Relaxed point defects in PbHfO3 (R3c)

Each is one defect in a periodic cell, named by the atoms that it adds and removes. Nearby atoms may have rearranged, and its site needn't be the most stable one. Unless it was free, the lattice is the bulk crystal's, which may come from another functional.

One O vacancy (Hf12O35Pb12, charge +2), loosely relaxed in r2SCAN:
59
Lattice="5.8411 -6.7447 -4.8196 -2.9206 8.4309 -4.8196 5.8411 6.7447 4.8196" pbc="T T T"
Hf 2.934 5.207 -6.996
O 4.324 3.963 -6.154
O 1.454 4.074 -6.119
O 4.307 -0.899 -6.033
O 5.971 1.716 -5.978
O 3.054 6.763 -5.905
Pb 2.877 1.799 -5.559
Pb 0.049 6.869 -5.51
Pb 5.787 6.875 -5.463
Hf -0.014 3.43 -4.712
Hf 5.816 3.409 -4.688
Hf 2.95 -1.701 -4.621
Hf 2.921 8.47 -4.629
O 7.269 -2.835 -3.667
O 4.473 -2.745 -3.665
O 5.679 5.148 -3.65
O -0.123 5.166 -3.676
O 2.731 0.025 -3.58
O 4.348 2.391 -3.631
O 1.469 2.495 -3.58
O 7.293 2.486 -3.589
O 1.46 7.483 -3.587
O 4.516 7.695 -3.588
O -1.357 7.786 -3.575
O 7.345 7.511 -3.545
Pb 5.961 0.347 -3.224
Pb 0.058 10.109 -3.164
Pb 5.729 10.27 -3.243
Pb 8.736 5.017 -3.079
Pb 2.972 5.104 -3.076
Hf 2.892 11.772 -2.265
Hf 2.934 1.695 -2.195
Hf 8.821 1.675 -2.198
Hf -0.018 6.782 -2.241
Hf 5.855 6.768 -2.216
O 4.409 10.752 -1.287
O 4.367 0.699 -1.177
O 7.205 0.868 -1.21
O 8.772 3.441 -1.242
O 2.985 3.458 -1.235
O 1.391 5.715 -1.18
O 7.264 5.705 -1.164
O 4.239 5.931 -1.214
O 1.365 10.973 -1.197
O 1.348 0.94 -1.12
O 3.12 13.432 -1.124
O 10.201 0.781 -1.039
O 5.933 8.337 -0.98
Pb 0.086 3.631 -0.889
Pb 5.91 3.48 -0.745
Pb 2.907 8.439 -0.708
Hf 2.931 14.972 -0.014
Hf 2.938 5.035 0.213
O 5.754 1.742 1.218
O 7.353 3.98 1.192
O 4.487 4.221 1.197
O 2.769 6.792 1.218
O 4.365 9.184 1.217
Pb 6.015 7.073 1.377

One O vacancy (Hf12O35Pb12), loosely relaxed in r2SCAN:
59
Lattice="5.8411 -6.7447 -4.8196 -2.9206 8.4309 -4.8196 5.8411 6.7447 4.8196" pbc="T T T"
Hf 2.927 5.166 -7.003
O 4.23 -0.713 -6.017
O 5.996 1.766 -6.05
O 4.317 4.011 -6.049
O 1.366 4.296 -6.026
O 3.1 6.81 -5.962
Pb 2.897 1.745 -5.578
Pb 5.794 6.742 -5.535
Pb 0.069 6.765 -5.54
Pb 5.759 -3.728 -5.355
Hf 5.847 3.386 -4.669
Hf 8.773 8.298 -4.732
Hf 2.939 -1.674 -4.623
Hf -0.017 3.383 -4.643
Hf 2.923 8.48 -4.633
O 5.682 5.147 -3.655
O 7.342 -2.72 -3.553
O 2.711 0.074 -3.628
O 4.433 2.331 -3.62
O 1.611 2.641 -3.644
O 7.417 2.61 -3.63
O -0.145 5.159 -3.645
O 1.453 7.459 -3.645
O 7.318 7.477 -3.616
O -1.353 7.726 -3.595
O 4.505 7.707 -3.61
O 4.464 -2.395 -3.507
Pb 6.041 10.081 -3.158
Pb 5.805 0.147 -3.144
Pb 8.797 5.009 -3.073
Pb 2.876 5.075 -3.093
Pb -0.032 10.089 -3.133
Hf 2.898 1.697 -2.254
Hf 2.938 11.753 -2.255
Hf 8.76 1.673 -2.248
Hf -0.006 6.729 -2.221
Hf 5.837 6.748 -2.24
O 4.352 0.65 -1.248
O 10.21 0.678 -1.221
O 1.345 0.916 -1.191
O 7.159 0.931 -1.233
O 8.922 3.425 -1.199
O 3.064 3.45 -1.221
O 7.27 5.709 -1.229
O 1.519 5.866 -1.213
O 4.286 5.984 -1.19
O 6.027 8.501 -1.217
O 4.366 10.808 -1.199
O 1.302 11.089 -1.226
Pb 5.847 3.476 -0.716
Pb 2.906 8.366 -0.724
Hf 2.885 5.033 0.186
O 5.634 1.78 1.184
O 7.288 4.089 1.178
O 4.527 4.362 1.189
O 2.785 6.808 1.194
O 4.396 9.1 1.188
Pb 5.833 6.693 1.593
O 5.994 5.115 3.585

One O vacancy (Hf12O35Pb12, charge -2), loosely relaxed in r2SCAN:
59
Lattice="5.8411 -6.7447 -4.8196 -2.9206 8.4309 -4.8196 5.8411 6.7447 4.8196" pbc="T T T"
Hf 2.944 1.627 -9.536
Hf 2.933 5.096 -7.107
Pb 2.769 1.942 -6.17
O 4.317 4.028 -6.065
O 4.316 -0.858 -6.009
O 6.063 1.666 -5.89
O 1.355 4.43 -5.843
Pb 0.278 6.69 -5.662
Pb 6.09 6.524 -5.618
Hf 3.003 -1.674 -4.718
Hf 5.798 3.326 -4.677
Hf 0.023 3.378 -4.633
Hf 2.922 8.507 -4.634
O 1.427 7.436 -3.656
O 7.234 7.415 -3.657
O 4.361 -2.723 -3.604
O 7.417 2.597 -3.633
O 5.72 5.114 -3.641
O -0.174 5.169 -3.608
Pb -0.309 10.163 -3.576
O 2.85 -0.061 -3.485
O 1.49 2.525 -3.544
O 4.269 7.449 -3.521
O 7.244 -2.264 -3.424
O 4.453 2.506 -3.431
Pb 8.976 4.789 -3.364
O -1.453 7.829 -3.413
Pb 6.298 10.029 -3.294
Pb 2.982 5.338 -3.23
Pb 5.956 0.014 -3.137
Hf 2.971 1.693 -2.339
Hf 5.844 6.722 -2.259
Hf 8.801 1.676 -2.2
Hf -0.012 6.744 -2.224
Hf 2.933 11.725 -2.249
O 1.37 0.752 -1.275
O 7.193 0.781 -1.264
O 1.593 5.921 -1.251
O 5.695 -1.639 -1.215
O 8.543 3.438 -1.197
O 4.338 5.775 -1.22
O 5.98 8.519 -1.229
O 4.348 0.735 -1.143
O 1.347 11.125 -1.095
O 7.194 5.832 -1.043
O 4.259 10.917 -0.991
O 10.196 0.972 -0.921
O 2.75 3.259 -0.929
Pb 5.99 3.511 -0.764
Pb 0.269 3.07 -0.724
Pb 2.74 8.416 -0.742
Hf 2.945 5.082 0.191
O 5.823 1.766 1.226
O 2.884 6.904 1.166
O 4.423 4.271 1.265
O 7.186 4.304 1.254
O 4.316 9.367 1.343
Pb 6.215 6.564 1.472
O 5.74 5.137 3.643

One O vacancy (Hf12O35Pb12, charge -4), relaxed in r2SCAN:
59
Lattice="5.8411 -6.7447 -4.8196 -2.9206 8.4309 -4.8196 5.8411 6.7447 4.8196" pbc="T T T"
Hf 2.908 1.809 -9.386
Hf 2.94 5.003 -7.124
O 4.223 -0.765 -6.094
O 5.755 1.795 -6.088
Pb 2.982 1.918 -6.114
O 1.271 4.387 -6.01
O 4.215 4.206 -5.727
Pb 5.947 6.603 -5.554
Pb 0.085 6.743 -5.609
Hf 2.922 -1.627 -4.676
Hf 5.817 3.339 -4.653
Hf 0.027 3.376 -4.647
Hf 2.936 8.446 -4.627
O 7.481 2.618 -3.685
O -1.266 7.609 -3.725
O 4.486 7.555 -3.661
O 4.443 -2.411 -3.572
O 1.622 2.722 -3.581
O -0.078 5.127 -3.603
O 5.752 5.081 -3.567
O 7.359 7.3 -3.638
O 1.532 7.376 -3.613
O 7.334 -2.48 -3.453
O 2.82 -0.002 -3.493
O 4.56 2.421 -3.373
Pb -0.357 9.998 -3.401
Pb 6.238 10.105 -3.328
Pb 8.787 5 -3.209
Pb 2.906 5.065 -3.191
Pb 5.751 -0.086 -3.087
Hf 2.931 1.709 -2.335
Hf 8.752 1.652 -2.249
Hf 0.015 6.709 -2.244
Hf 5.843 6.73 -2.246
Hf 2.92 11.754 -2.206
O 7.14 0.863 -1.285
O 5.842 -1.649 -1.241
O 4.342 0.673 -1.166
O 10.159 0.69 -1.166
O 1.351 0.91 -1.225
O 8.81 3.385 -1.156
O 7.255 5.728 -1.196
O 1.514 5.911 -1.177
O 4.292 5.97 -1.194
O 5.948 8.505 -1.224
O 3.011 3.418 -1.127
O 1.303 11.156 -1.124
O 4.22 10.893 -0.964
Pb -0.03 3.106 -0.667
Pb 5.823 3.386 -0.671
Pb 3.041 8.432 -0.693
Hf 2.903 5.061 0.173
O 5.807 1.772 1.207
O 7.216 4.274 1.245
O 4.504 4.354 1.22
O 2.862 6.857 1.154
O 4.396 9.147 1.221
Pb 5.959 6.547 1.709
O 5.902 5.176 3.624

One O vacancy (Hf12O35Pb12, charge -3, atomic moments summing to 0.6 μB), relaxed in r2SCAN:
59
Lattice="5.8411 -6.7447 -4.8196 -2.9206 8.4309 -4.8196 5.8411 6.7447 4.8196" pbc="T T T"
Hf 2.942 1.704 -9.484
Hf 2.94 5.003 -7.149
Pb 2.851 1.918 -6.139
O 4.327 -0.859 -6
O 6.036 1.689 -5.915
O 4.294 4.095 -5.92
O 1.311 4.417 -5.905
Pb 0.305 6.672 -5.728
Pb 6.104 6.597 -5.621
Hf 2.982 -1.636 -4.713
Hf 5.798 3.356 -4.651
Hf 0.031 3.355 -4.645
Hf 2.923 8.506 -4.643
O 7.451 2.634 -3.651
O 1.532 2.58 -3.558
O -0.149 5.148 -3.606
O 5.768 5.126 -3.614
O 1.463 7.41 -3.648
O 7.23 7.467 -3.636
O 4.348 -2.526 -3.515
O 7.23 -2.297 -3.453
O 2.797 -0.021 -3.479
O 4.286 7.451 -3.541
O -1.414 7.747 -3.461
Pb -0.262 10.137 -3.544
O 4.483 2.531 -3.37
Pb 9.011 4.787 -3.436
Pb 6.284 10.067 -3.362
Pb 2.989 5.345 -3.282
Pb 5.901 -0.142 -3.131
Hf 2.967 1.711 -2.337
Hf 5.848 6.729 -2.252
Hf 8.778 1.661 -2.237
Hf -0.012 6.722 -2.246
Hf 2.926 11.739 -2.237
O 1.328 0.819 -1.258
O 7.154 0.786 -1.294
O 1.6 5.936 -1.251
O 5.725 -1.68 -1.215
O 4.333 5.788 -1.224
O 6.004 8.511 -1.212
O 4.321 0.694 -1.139
O 10.135 0.778 -1.07
O 8.586 3.384 -1.115
O 7.194 5.806 -1.069
O 1.331 11.138 -1.109
O 2.86 13.576 -1.133
O 2.76 3.242 -0.895
O 4.219 10.921 -0.945
Pb 6.037 3.503 -0.758
Pb 2.685 8.376 -0.783
Pb 0.213 3.099 -0.732
Hf 2.948 5.067 0.166
O 2.849 6.9 1.124
O 5.839 1.771 1.223
O 4.418 4.308 1.295
O 7.174 4.315 1.268
O 4.347 9.354 1.363
Pb 6.15 6.563 1.562

One O vacancy (Hf12O35Pb12, charge -1, atomic moments summing to 0.5 μB), loosely relaxed in r2SCAN:
59
Lattice="5.8411 -6.7447 -4.8196 -2.9206 8.4309 -4.8196 5.8411 6.7447 4.8196" pbc="T T T"
Hf 2.967 1.604 -9.562
Hf 2.934 5.155 -7.058
Pb 2.803 1.914 -6.134
O 4.284 -0.812 -6.006
O 6.039 1.776 -6.047
O 4.281 4.005 -6.037
O 1.334 4.42 -5.891
Pb 0.257 6.737 -5.66
Pb 6.055 6.605 -5.586
Hf 3.003 -1.684 -4.699
Hf 0.02 3.372 -4.66
Hf 5.802 3.352 -4.66
Hf 2.945 8.494 -4.634
O 7.406 2.547 -3.68
O 1.423 7.453 -3.656
O 4.388 -2.67 -3.587
O 1.515 2.518 -3.602
O 5.752 5.103 -3.626
O -0.173 5.165 -3.609
O 7.257 7.437 -3.629
O 4.326 7.473 -3.565
O 7.304 -2.494 -3.463
O 2.813 -0.072 -3.471
O 4.492 2.381 -3.47
O 2.756 10.157 -3.546
O -1.446 7.81 -3.44
Pb 9.005 4.802 -3.33
Pb 6.34 10.047 -3.327
Pb 2.934 5.311 -3.167
Pb -0.002 10.108 -3.235
Pb 5.821 0.193 -3.128
Hf 2.929 1.709 -2.314
Hf 5.842 6.733 -2.252
Hf 2.95 11.741 -2.251
Hf 8.806 1.656 -2.208
Hf -0.024 6.737 -2.229
O 1.344 0.804 -1.256
O 7.145 0.871 -1.256
O 5.743 -1.623 -1.177
O 4.344 0.705 -1.176
O 8.581 3.452 -1.223
O 4.294 5.841 -1.232
O 1.545 5.937 -1.209
O 5.96 8.515 -1.227
O 1.251 11.125 -1.218
O 2.764 3.341 -1.061
O 7.153 5.829 -0.993
O 4.21 10.871 -0.975
O 10.149 0.893 -0.932
Pb 6.005 3.516 -0.771
Pb 0.275 3.093 -0.711
Pb 2.818 8.39 -0.732
Hf 2.938 5.061 0.198
O 4.472 4.268 1.204
O 2.895 6.855 1.207
O 7.216 4.233 1.253
O 4.33 9.341 1.34
Pb 6.193 6.569 1.41
O 5.751 5.109 3.646

One O vacancy (Hf12O35Pb12, charge +1, atomic moments summing to 0.5 μB), loosely relaxed in r2SCAN:
59
Lattice="5.8411 -6.7447 -4.8196 -2.9206 8.4309 -4.8196 5.8411 6.7447 4.8196" pbc="T T T"
Hf 2.934 5.178 -7
O 4.318 3.977 -6.084
O 1.385 4.251 -6.054
O 4.238 -0.738 -6.015
O 6.021 1.747 -6.027
O 3.092 6.791 -5.944
Pb 2.895 1.736 -5.556
Pb 5.8 -3.495 -5.511
Pb 0.075 6.767 -5.514
Pb 5.815 6.772 -5.501
Hf 8.781 8.292 -4.764
Hf 5.839 3.391 -4.678
Hf 2.934 -1.687 -4.621
Hf -0.002 3.379 -4.648
Hf 2.922 8.472 -4.629
O 5.669 5.152 -3.66
O 7.331 -2.778 -3.598
O 4.494 -2.525 -3.597
O 2.719 0.048 -3.598
O 4.429 2.326 -3.619
O 1.59 2.625 -3.615
O 7.394 2.589 -3.62
O -0.149 5.15 -3.646
O 1.47 7.44 -3.624
O 7.337 7.468 -3.605
O -1.342 7.737 -3.597
O 4.525 7.741 -3.602
Pb 5.833 0.23 -3.161
Pb 8.772 5.03 -3.08
Pb 2.891 5.066 -3.085
Pb -0.007 10.085 -3.146
Pb 5.839 10.133 -3.117
Hf 2.916 11.769 -2.264
Hf 2.899 1.684 -2.23
Hf 8.769 1.684 -2.232
Hf -0.01 6.739 -2.217
Hf 5.839 6.754 -2.234
O 4.359 0.654 -1.228
O 10.221 0.721 -1.18
O 7.16 0.94 -1.226
O 3.071 3.442 -1.214
O 8.931 3.45 -1.236
O 7.258 5.703 -1.202
O 1.452 5.76 -1.196
O 4.26 5.984 -1.203
O 5.995 8.473 -1.175
O 4.387 10.786 -1.249
O 1.314 11.082 -1.217
O 1.337 0.966 -1.15
Pb 5.845 3.47 -0.735
Pb 2.907 8.388 -0.718
Hf 2.895 5.034 0.187
O 5.649 1.767 1.201
O 7.324 4.018 1.175
O 4.544 4.361 1.189
O 2.806 6.807 1.2
O 4.404 9.113 1.202
Pb 5.808 6.762 1.563
O 6.009 5.116 3.59
